Relaxed structures from a DFT study of the gas-phase silylation Hf(N(CH3)2)4 + SiH4 → Hf(N(CH3)2)3(SiH3) + HN(CH3)2

They can include metastable forms and fragments. Learned potentials proposed many of the starting structures.

A free molecule (6 C, 21 H, 1 Hf, 3 N and 1 Si atoms, singlet), relaxed in ωB97X-D3(BJ):
32
pbc="F F F"
Hf -0.149 0.057 0.107
C 0.904 2.352 -1.896
H 0.452 3.362 -1.926
H 1.276 2.126 -2.915
H 1.776 2.39 -1.224
N -0.039 1.356 -1.44
C -1.219 1.244 -2.282
H -1.918 0.488 -1.873
H -1.784 2.194 -2.335
H -0.97 0.934 -3.316
C -0.849 -2.488 -1.744
H -1.857 -2.946 -1.76
H -0.116 -3.292 -1.949
H -0.792 -1.766 -2.574
N -0.581 -1.829 -0.486
C -0.633 -2.721 0.661
H -0.447 -2.16 1.599
H 0.127 -3.524 0.604
H -1.627 -3.194 0.774
C 2.397 -0.807 1.885
H 2.376 -0.789 2.992
H 2.146 -1.827 1.557
H 3.439 -0.6 1.571
N 1.47 0.145 1.317
C 1.739 1.521 1.702
H 0.985 2.204 1.261
H 2.734 1.867 1.358
H 1.685 1.664 2.798
Si -2.274 0.873 1.628
H -3.513 1.178 0.837
H -2.018 2.122 2.419
H -2.719 -0.132 2.649

The products' complex (8 C, 28 H, 1 Hf, 4 N and 1 Si atoms, singlet), relaxed in ωB97X-D3(BJ):
42
pbc="F F F"
Hf 0.204 0.178 0.139
C 0.711 0.232 3.29
H -0.371 0.031 3.304
H 1.207 -0.566 3.88
H 0.888 1.187 3.826
N 1.201 0.27 1.931
C 2.637 0.472 1.88
H 3.184 -0.336 2.406
H 2.94 1.435 2.334
H 2.992 0.482 0.835
C -2.02 1.391 -2.025
H -2.485 1.525 -3.017
H -2.779 1.01 -1.329
H -1.667 2.366 -1.663
N -0.903 0.435 -2.07
C -1.352 -0.874 -2.571
H -0.494 -1.552 -2.651
H -2.06 -1.299 -1.845
H -1.856 -0.789 -3.55
C 2.109 -0.998 -2.003
H 3.203 -1.021 -1.828
H 1.88 0.002 -2.413
H 1.893 -1.743 -2.797
N 1.363 -1.241 -0.789
C 1.741 -2.472 -0.129
H 1.191 -2.58 0.821
H 2.823 -2.499 0.113
H 1.518 -3.365 -0.748
C -2.316 0.815 1.403
H -1.721 1.735 1.217
H -3.311 0.986 0.946
H -2.46 0.746 2.5
N -1.635 -0.341 0.86
C -2.285 -1.597 1.138
H -1.69 -2.432 0.732
H -3.296 -1.656 0.684
H -2.407 -1.771 2.226
Si 0.812 2.803 -0.466
H 2.136 3.3 0.031
H -0.199 0.809 -2.699
H 0.85 3.105 -1.947
H -0.177 3.816 0.043
